Computed properties of SrPdCl6 (R-3)

This crystal was modelled from SrPdF6 (R-3; itself a constructed crystal) by replacing F by Cl.

How was it computed?
We optimised the atoms and lattice with plane-wave r2SCAN in our DFT code, keeping the symmetry. We then ran G0W0@HSE06 (VASP) on the result. For comparison we relaxed it with PBEsol (our DFT code).

Computing times, on virtual CPUs of a shared AMD EPYC server
Method | k-points | One run
r2SCAN (our DFT code) | 5×5×5 | 38 s on 1 CPU
PBEsol (our DFT code) | 5×5×5 | 17 s on 1 CPU
GLLB-SC (GPAW) | 5×5×5 | not given
HSE06 (our DFT code) | 3×3×3 | 44 s on 1 CPU
CAM-B3LYP (our DFT code) | 3×3×3 | 71 s on 1 CPU
G0W0@HSE06 (VASP) | 2×2×2 | not given
evGW0@PBEsol (VASP) | 2×2×2 | not given
One run is the wall time to compute the 8-atom cell from scratch, at fixed geometry with those k-points, plus any analysis of its bands, orbitals and charges, which differs between methods.

The G0W0@HSE06 gap is rough, as its basis and k-mesh aren't fully converged.

Where are the atoms?
The crystal is trigonal (R-3). Its primitive cell in extended XYZ format, in Å:
8
Lattice="3.1776 1.8346 5.941 -3.1776 1.8346 5.941 0 -3.6691 5.941" pbc="T T T"
Cl 1.887 0.278 10.251
Cl -1.887 -0.278 7.572
Cl -0.703 -1.773 10.251
Cl 0.703 1.773 7.572
Cl -1.184 1.495 10.251
Cl 1.184 -1.495 7.572
Sr 0 0 0
Pd 0 0 8.912

What does the calculation predict?
Property | Method and value
Band gap (eV) | r2SCAN gives 1.49, G0W0@HSE06 gives 3.84, PBEsol gives 1.26
Formation energy (eV/atom) | r2SCAN gives −1.352, PBEsol gives −1.194
Volume per atom (Å³) | r2SCAN gives 25.97, PBEsol gives 24.95
Mean static permittivity | r2SCAN gives 7.6, PBEsol gives 8.5
Bulk modulus (GPa) | PBEsol gives 26

In r2SCAN the valence edge is mainly Cl p; the conduction edge is mainly Cl p and Pd d. The self-consistent evGW0@PBEsol in the program VASP gives a band gap of 3.46 eV. CAM-B3LYP typically makes a semiconductor's gap 2.5 eV too wide. The hybrid CAM-B3LYP in our DFT code disagrees on the band gap, giving 5.44 eV.

What is known of its stability?
At 0 K, r2SCAN finds no imaginary vibration at the zone centre.